Relaxed structures from a DFT study of these cases:
- Au (Fm-3m)
- pseudomorphic Au on W(100)

They can include metastable forms and reference structures, such as a clean host or a free molecule. Learned potentials proposed many of the starting structures, and made any amorphous part.

Whole layers (AuW10, net moment 0.8 μB), relaxed in r2SCAN+rVV10 with the first 2 atoms held:
11
Lattice="3.1616 0 0 0 3.1616 0 0 0 36.2" pbc="T T F"
W 0 0 2
W 1.581 1.581 3.581
W 0 0 5.152
W 1.581 1.581 6.736
W 0 0 8.307
W 1.581 1.581 9.894
W 0 0 11.47
W 1.581 1.581 13.042
W 0 0 14.624
W 1.581 1.581 16.127
Au 0 0 17.866

Whole layers (AuW10), relaxed in PBEsol with the first 2 atoms held:
11
Lattice="3.1545 0 0 0 3.1545 0 0 0 36.1185" pbc="T T F"
W 0 0 1.996
W 1.577 1.577 3.573
W 0 0 5.137
W 1.577 1.577 6.719
W 0 0 8.286
W 1.577 1.577 9.87
W 0 0 11.441
W 1.577 1.577 13.016
W 0 0 14.585
W 1.577 1.577 16.096
Au 0 0 17.819

Whole layers (AuW10), relaxed in rev-vdW-DF2 with the first 2 atoms held:
11
Lattice="3.172 0 0 0 3.172 0 0 0 36.3191" pbc="T T F"
W 0 0 2.007
W 1.586 1.586 3.593
W 0 0 5.167
W 1.586 1.586 6.757
W 0 0 8.334
W 1.586 1.586 9.925
W 0 0 11.507
W 1.586 1.586 13.088
W 0 0 14.669
W 1.586 1.586 16.182
Au 0 0 17.952

Whole layers (AuW10), relaxed in RPBE with the first 2 atoms held:
11
Lattice="3.1975 0 0 0 3.1975 0 0 0 36.6112" pbc="T T F"
W 0 0 2.023
W 1.599 1.599 3.621
W 0 0 5.21
W 1.599 1.599 6.812
W 0 0 8.4
W 1.599 1.599 10.005
W 0 0 11.598
W 1.599 1.599 13.189
W 0 0 14.787
W 1.599 1.599 16.31
Au 0 0 18.118

Whole layers (Au2W10, net moment 0.7 μB), relaxed in r2SCAN+rVV10 with the first 2 atoms held:
12
Lattice="3.1616 0 0 0 3.1616 0 0 0 36.2" pbc="T T F"
W 0 0 2
W 1.581 1.581 3.581
W 0 0 5.154
W 1.581 1.581 6.735
W 0 0 8.311
W 1.581 1.581 9.893
W 0 0 11.475
W 1.581 1.581 13.042
W 0 0 14.635
W 1.581 1.581 16.113
Au 0 0 17.872
Au 1.581 1.581 19.551

Whole layers (Au2W10), relaxed in PBEsol with the first 2 atoms held:
12
Lattice="3.1545 0 0 0 3.1545 0 0 0 36.1185" pbc="T T F"
W 0 0 1.996
W 1.577 1.577 3.573
W 0 0 5.137
W 1.577 1.577 6.718
W 0 0 8.289
W 1.577 1.577 9.867
W 0 0 11.444
W 1.577 1.577 13.015
W 0 0 14.594
W 1.577 1.577 16.078
Au 0 0 17.827
Au 1.577 1.577 19.481

Whole layers (Au2W10), relaxed in rev-vdW-DF2 with the first 2 atoms held:
12
Lattice="3.172 0 0 0 3.172 0 0 0 36.3191" pbc="T T F"
W 0 0 2.007
W 1.586 1.586 3.593
W 0 0 5.169
W 1.586 1.586 6.756
W 0 0 8.337
W 1.586 1.586 9.922
W 0 0 11.51
W 1.586 1.586 13.086
W 0 0 14.679
W 1.586 1.586 16.167
Au 0 0 17.955
Au 1.586 1.586 19.674

Whole layers (Au2W10), relaxed in RPBE with the first 2 atoms held:
12
Lattice="3.1975 0 0 0 3.1975 0 0 0 36.6112" pbc="T T F"
W 0 0 2.023
W 1.599 1.599 3.621
W 0 0 5.212
W 1.599 1.599 6.81
W 0 0 8.403
W 1.599 1.599 10.002
W 0 0 11.601
W 1.599 1.599 13.187
W 0 0 14.797
W 1.599 1.599 16.293
Au 0 0 18.119
Au 1.599 1.599 19.889

Whole layers (Au3W10, net moment 0.8 μB), relaxed in r2SCAN+rVV10 with the first 2 atoms held:
13
Lattice="3.1616 0 0 0 3.1616 0 0 0 36.2" pbc="T T F"
W 0 0 2
W 1.581 1.581 3.581
W 0 0 5.153
W 1.581 1.581 6.736
W 0 0 8.31
W 1.581 1.581 9.896
W 0 0 11.476
W 1.581 1.581 13.047
W 0 0 14.638
W 1.581 1.581 16.124
Au 0 0 17.821
Au 1.581 1.581 19.545
Au 0 0 21.25

Whole layers (Au3W10), relaxed in PBEsol with the first 2 atoms held:
13
Lattice="3.1545 0 0 0 3.1545 0 0 0 36.1185" pbc="T T F"
W 0 0 1.995
W 1.577 1.577 3.573
W 0 0 5.136
W 1.577 1.577 6.718
W 0 0 8.288
W 1.577 1.577 9.869
W 0 0 11.444
W 1.577 1.577 13.018
W 3.154 3.154 14.596
W 1.577 1.577 16.088
Au 3.154 3.154 17.779
Au 1.577 1.577 19.489
Au 3.154 3.154 21.166

Whole layers (Au3W10), relaxed in rev-vdW-DF2 with the first 2 atoms held:
13
Lattice="3.172 0 0 0 3.172 0 0 0 36.3191" pbc="T T F"
W 0 0 2.007
W 1.586 1.586 3.593
W 0 0 5.168
W 1.586 1.586 6.757
W 0 0 8.337
W 1.586 1.586 9.925
W 0 0 11.511
W 1.586 1.586 13.091
W 0 0 14.681
W 1.586 1.586 16.177
Au 0 0 17.905
Au 1.586 1.586 19.66
Au 0 0 21.396

Whole layers (Au3W10), relaxed in RPBE with the first 2 atoms held:
13
Lattice="3.1975 0 0 0 3.1975 0 0 0 36.6112" pbc="T T F"
W 0 0 2.023
W 1.599 1.599 3.621
W 0 0 5.211
W 1.599 1.599 6.812
W 0 0 8.403
W 1.599 1.599 10.006
W 0 0 11.604
W 1.599 1.599 13.194
W 0 0 14.801
W 1.599 1.599 16.306
Au 0 0 18.068
Au 1.599 1.599 19.878
Au 0 0 21.667

Whole layers (AuW10, net moment 0.7 μB), relaxed in r2SCAN+rVV10 with the first 2 atoms held:
11
Lattice="3.1616 0 0 0 3.1616 0 0 0 36.2" pbc="T T F"
W 0 0 2
W 1.581 1.581 3.581
W 0 0 5.155
W 1.581 1.581 6.735
W 0 0 8.307
W 1.581 1.581 9.892
W 0 0 11.451
W 1.581 1.581 13.064
W 0 0 14.524
Au 1.581 1.581 16.243
W 0 0 17.788

Whole layers (AuW10), relaxed in PBEsol with the first 2 atoms held:
11
Lattice="3.1545 0 0 0 3.1545 0 0 0 36.1185" pbc="T T F"
W 0 0 1.996
W 1.577 1.577 3.573
W 0 0 5.139
W 1.577 1.577 6.72
W 0 0 8.288
W 1.577 1.577 9.868
W 0 0 11.431
W 1.577 1.577 13.033
W 0 0 14.496
Au 1.577 1.577 16.216
W 0 0 17.745

Whole layers (AuW10), relaxed in rev-vdW-DF2 with the first 2 atoms held:
11
Lattice="3.172 0 0 0 3.172 0 0 0 36.3191" pbc="T T F"
W 0 0 2.007
W 1.586 1.586 3.593
W 0 0 5.169
W 1.586 1.586 6.758
W 0 0 8.335
W 1.586 1.586 9.924
W 0 0 11.494
W 1.586 1.586 13.107
W 0 0 14.575
Au 1.586 1.586 16.332
W 0 0 17.892

Whole layers (AuW10), relaxed in RPBE with the first 2 atoms held:
11
Lattice="3.1975 0 0 0 3.1975 0 0 0 36.6112" pbc="T T F"
W 0 0 2.023
W 1.599 1.599 3.621
W 0 0 5.214
W 1.599 1.599 6.812
W 0 0 8.402
W 1.599 1.599 10.005
W 0 0 11.584
W 1.599 1.599 13.213
W 0 0 14.691
Au 1.598 1.598 16.478
W 3.197 3.197 18.051
